Relaxed point defects in W3Mo (Cmcm)

Each is one defect in a periodic cell, named by the atoms that it adds and removes. Nearby atoms may have rearranged, and its site needn't be the most stable one. Unless it was free, the lattice is the bulk crystal's, which may come from another functional.

Cu in place of one W atom (CuMo16W47), relaxed in r2SCAN:
64
Lattice="6.3233 0 8.9506 -6.3233 0 8.9506 -6.3233 -8.9541 0" pbc="T T T"
W -6.326 -7.842 1.119
Cu -4.735 -5.599 1.119
W -3.159 -3.36 1.119
W -4.742 -7.807 3.328
Mo -6.325 -5.601 3.36
W -3.158 -5.591 3.362
W -1.578 -3.359 3.358
Mo -3.162 -1.121 3.357
W 0 -1.117 3.358
W -6.323 -7.839 5.595
Mo -3.162 -7.834 5.596
W -7.9 -5.596 5.592
W -4.744 -5.596 5.596
W -1.577 -5.596 5.596
W -3.162 -3.36 5.595
Mo 0 -3.354 5.592
W -4.74 -1.119 5.594
W -1.584 -1.119 5.594
W 1.583 -1.119 5.594
W -7.906 -7.834 7.83
W -4.74 -7.835 7.832
W -1.585 -7.836 7.832
Mo -6.321 -5.599 7.831
W -3.163 -5.593 7.833
Mo -0.002 -5.601 7.829
W -7.902 -3.359 7.83
W -4.745 -3.358 7.832
W -1.58 -3.355 7.832
Mo -3.162 -1.124 7.831
W 0 -1.114 7.83
Mo 3.161 -1.121 7.831
W -11.065 -7.807 7.86
W 1.576 -3.386 7.859
Mo -9.482 -7.838 10.069
W -6.321 -7.838 10.069
Mo -3.163 -7.832 10.069
W -7.941 -5.599 10.069
W -4.744 -5.596 10.069
W -1.537 -5.593 10.069
Mo -6.322 -3.355 10.069
W -3.164 -3.362 10.069
Mo -0.002 -3.348 10.069
W -4.742 -1.121 10.069
W -1.585 -1.118 10.069
W 1.583 -1.118 10.069
W 4.739 -1.121 10.069
W -7.906 -7.834 12.309
W -4.74 -7.835 12.307
W -1.585 -7.836 12.307
Mo -6.321 -5.599 12.308
W -3.163 -5.593 12.306
W -4.745 -3.358 12.307
W -1.58 -3.355 12.307
W 1.576 -3.386 12.28
Mo -3.162 -1.124 12.308
W 0 -1.114 12.309
W -6.323 -7.839 14.544
Mo -3.162 -7.834 14.543
W -4.744 -5.596 14.543
W -3.162 -3.36 14.544
Mo 0 -3.354 14.547
W -1.584 -1.119 14.544
W -3.158 -5.591 16.777
W 0 -1.117 16.781

Cu in place of one Mo atom (CuMo15W48), relaxed in r2SCAN:
64
Lattice="6.3233 0 8.9506 -6.3233 0 8.9506 -6.3233 -8.9541 0" pbc="T T T"
W -6.319 -7.838 1.12
W -4.737 -5.599 1.12
W -1.578 -1.117 1.12
W -7.904 -7.835 3.358
W -4.735 -7.835 3.358
W -3.157 -5.592 3.358
W -4.738 -3.354 3.362
W -1.573 -3.356 3.358
Mo -3.156 -1.118 3.359
W 0.004 -1.114 3.358
Mo -9.481 -7.83 5.596
W -6.319 -7.835 5.595
Mo -3.158 -7.83 5.596
W -7.898 -5.595 5.598
W -4.74 -5.595 5.598
W -1.575 -5.595 5.594
Mo -6.319 -3.353 5.598
W -3.158 -3.359 5.596
Mo 0.004 -3.353 5.593
W -4.735 -1.116 5.598
W -1.58 -1.116 5.593
W 1.588 -1.116 5.593
W -11.059 -7.835 7.833
W -7.903 -7.831 7.832
W -4.736 -7.831 7.832
W -1.58 -7.834 7.833
W -9.48 -5.592 7.833
Mo -6.319 -5.597 7.833
W -3.159 -5.592 7.833
W -7.896 -3.356 7.833
W -4.743 -3.356 7.833
W -1.577 -3.354 7.829
W 1.585 -3.354 7.829
W -6.319 -1.114 7.833
Mo -3.159 -1.118 7.832
Mo 3.167 -1.118 7.832
Mo 0.004 -5.568 7.861
W 0.004 -1.141 7.861
Mo -9.48 -7.831 10.071
W -6.319 -7.834 10.071
Mo -3.159 -7.831 10.071
W -7.896 -5.594 10.071
W -4.743 -5.594 10.071
W -1.578 -5.599 10.071
Mo -6.319 -3.353 10.071
W -3.117 -3.359 10.071
Cu 0.004 -3.369 10.071
W 3.125 -3.359 10.071
W -4.737 -1.117 10.071
W -1.581 -1.114 10.071
W 1.589 -1.114 10.071
W -7.903 -7.831 12.31
W -4.736 -7.831 12.31
Mo -6.319 -5.597 12.309
W -3.159 -5.592 12.309
Mo 0.004 -5.568 12.281
W -4.743 -3.356 12.309
W -1.577 -3.354 12.313
Mo -3.159 -1.118 12.31
W 0.004 -1.141 12.281
W -6.319 -7.835 14.547
W -4.74 -5.595 14.544
W -3.158 -3.359 14.546
W -1.58 -1.116 14.548
